Relaxed point defects in KTl3Se2O6 (C2/m)

Each is one defect in a periodic cell, named by the atoms that it adds and removes. Nearby atoms may have rearranged, and its site needn't be the most stable one. Unless it was free, the lattice is the bulk crystal's, which may come from another functional.

N in place of one O atom (K5NO29Se10Tl15, charge -1), loosely relaxed in r2SCAN:
60
Lattice="6.9133 2.967 -7.3116 -5.593 8.901 0.1241 9.8657 0 6.9393" pbc="T T T"
Se 2.955 8.872 -6.112
O 4.64 8.773 -6.043
O 2.45 7.551 -5.139
O 2.562 10.224 -5.133
N 8.11 4.565 -4.943
Tl 10.062 3.074 -4.797
Tl 4.568 5.933 -4.811
Tl 6.37 3.005 -3.841
Tl 6.305 8.947 -3.81
Tl 7.959 5.881 -2.666
Tl 2.371 2.949 -2.538
Tl 2.411 8.928 -2.546
O 10.053 7.627 -2.381
O 4.467 7.285 -2.256
O 4.422 4.598 -2.231
O 4.351 1.271 -2.125
O 10.084 4.299 -2.15
O 4.42 10.531 -2.095
O -1.136 7.503 -2.037
O 7.849 3.009 -1.478
O 7.93 9.026 -1.501
O 2.309 5.995 -1.372
Se 9.614 8.943 -1.369
Se 3.997 5.958 -1.276
O -3.371 8.733 -1.28
Se 9.528 2.957 -1.247
Se -1.694 8.809 -1.071
K 11.18 5.978 -0.267
K 5.516 2.967 -0.182
K 5.645 8.884 -0.162
K 0.031 0.062 0.018
K 0.052 5.893 -0.01
Se 12.777 2.965 0.837
O 14.465 3.006 0.873
Se 7.196 5.907 0.997
Se 1.603 8.933 1.044
O 8.884 5.878 1.085
O 3.292 9.008 1.076
Se 1.552 2.898 1.29
O 3.282 3.125 1.299
O 12.32 4.312 1.796
O 6.734 1.384 1.876
O 6.733 4.573 1.975
O 6.775 7.271 1.955
O 1.222 7.6 2.05
O 6.789 10.535 1.976
O 1.073 4.399 2.112
Tl 8.816 2.944 2.295
Tl 3.188 5.768 2.339
Tl 8.814 8.928 2.374
Tl 10.538 5.939 3.322
Tl 4.916 2.887 3.419
Tl 4.861 8.783 3.415
Tl 6.636 5.866 4.538
Tl 1.079 8.883 4.647
O 8.714 1.625 4.853
O 8.741 4.305 4.865
O 3.206 7.347 5.044
O 6.595 2.995 5.76
Se 8.282 2.966 5.836

N in place of one O atom (K5NO29Se10Tl15, charge +1), loosely relaxed in r2SCAN:
60
Lattice="6.9133 2.967 -7.3116 -5.593 8.901 0.1241 9.8657 0 6.9393" pbc="T T T"
Se 3.024 8.916 -6.102
O 4.709 8.95 -5.938
O 2.503 10.339 -5.3
O 2.551 7.663 -5.031
Tl 10.104 2.978 -4.793
Tl 4.618 5.907 -4.695
N 8.124 4.773 -4.625
Tl 6.324 2.852 -3.784
Tl 6.265 9.022 -3.832
Tl 8.496 5.847 -2.768
Tl 2.25 8.756 -2.593
Tl 2.421 2.993 -2.438
O 4.443 7.335 -2.269
O 9.288 9.822 -2.328
O 4.436 4.661 -2.223
O 10.245 7.327 -2.157
O 3.927 10.809 -2.213
O 4.399 1.319 -2.073
O 10.325 4.426 -2.02
O -1.154 7.543 -2.05
O 7.788 7.663 -1.574
O 7.854 3.907 -1.476
O 2.297 6.038 -1.388
Se 3.985 6.014 -1.27
Se 9.303 8.484 -1.308
O -3.379 8.821 -1.318
Se 9.414 3.2 -1.245
Se -1.704 8.847 -1.065
K 5.587 8.922 -0.279
K 5.538 3.057 -0.178
K 0.026 5.918 -0.06
K 11.415 5.943 -0.059
Se 12.853 2.933 0.9
O 14.541 2.94 0.985
Se 7.267 5.925 0.951
O 8.956 5.961 1.033
Se 1.616 8.947 0.992
O 3.304 8.916 1.074
O 3.195 3.175 1.231
Se 1.511 3.019 1.41
O 6.782 1.393 1.854
O 12.398 4.221 1.931
O 6.815 7.29 1.905
O 6.811 10.431 1.912
O 6.863 4.595 1.978
O 1.151 7.61 1.959
O 1.089 4.497 2.22
Tl 8.873 2.927 2.29
Tl 3.182 6.09 2.41
Tl 8.884 8.829 2.392
Tl 5.076 3.087 3.327
Tl 10.478 5.81 3.346
Tl 5.099 8.954 3.276
Tl 6.496 0.204 4.392
Tl 6.688 5.919 4.492
O 8.717 1.565 4.781
O 8.757 4.261 4.852
O 6.614 2.908 5.676
Se 8.299 2.897 5.789
K 4.132 8.67 6.814

N in place of one O atom (K5NO29Se10Tl15, atomic moments summing to 0.7 μB), loosely relaxed in r2SCAN:
60
Lattice="6.9133 2.967 -7.3116 -5.593 8.901 0.1241 9.8657 0 6.9393" pbc="T T T"
Se 2.965 8.887 -6.12
O 4.652 8.894 -6.047
O 2.519 10.268 -5.2
O 2.527 7.59 -5.083
N 8.085 4.652 -4.873
Tl 10.136 2.913 -4.813
Tl 4.591 5.899 -4.787
Tl 6.299 8.888 -3.797
Tl 6.249 2.836 -3.722
Tl 8.069 5.839 -2.603
Tl 2.393 8.822 -2.581
Tl 2.379 2.955 -2.484
O 10.099 7.542 -2.33
O 4.465 4.606 -2.231
O 4.509 7.292 -2.236
O 4.323 10.577 -2.199
O 4.397 1.339 -2.082
O 10.177 4.33 -2.138
O -1.206 7.568 -2.12
O 7.865 3.22 -1.491
O 7.902 8.823 -1.501
O 2.331 6.007 -1.417
Se 9.586 8.868 -1.363
Se 9.535 2.986 -1.288
Se 4.017 5.958 -1.274
O -3.373 8.873 -1.251
Se -1.69 8.852 -1.085
K 16.746 2.966 -0.385
K 11.259 5.981 -0.214
K 5.609 8.935 -0.173
K 5.556 2.999 -0.125
K 0.018 5.982 -0.097
Se 12.77 2.954 0.896
O 14.459 2.994 0.932
Se 7.222 5.918 0.933
O 8.909 5.933 1.04
Se 1.598 8.925 1.066
O 3.286 8.971 1.119
Se 1.586 2.942 1.309
O 3.279 3.187 1.283
O 6.735 1.373 1.905
O 12.328 4.311 1.85
O 6.773 4.597 1.933
O 6.751 7.278 1.87
O 1.023 4.442 1.954
O 6.781 10.533 2.044
O 1.186 7.594 2.065
Tl 8.815 2.936 2.274
Tl 8.793 8.851 2.324
Tl 3.223 5.909 2.361
Tl 10.529 5.876 3.291
Tl 4.914 8.84 3.433
Tl 4.949 2.895 3.471
Tl 6.641 5.881 4.478
Tl 1.074 8.875 4.642
O 8.727 1.612 4.833
O 8.748 4.301 4.828
O 3.113 7.262 5.001
O 6.605 2.981 5.702
Se 8.293 2.963 5.801
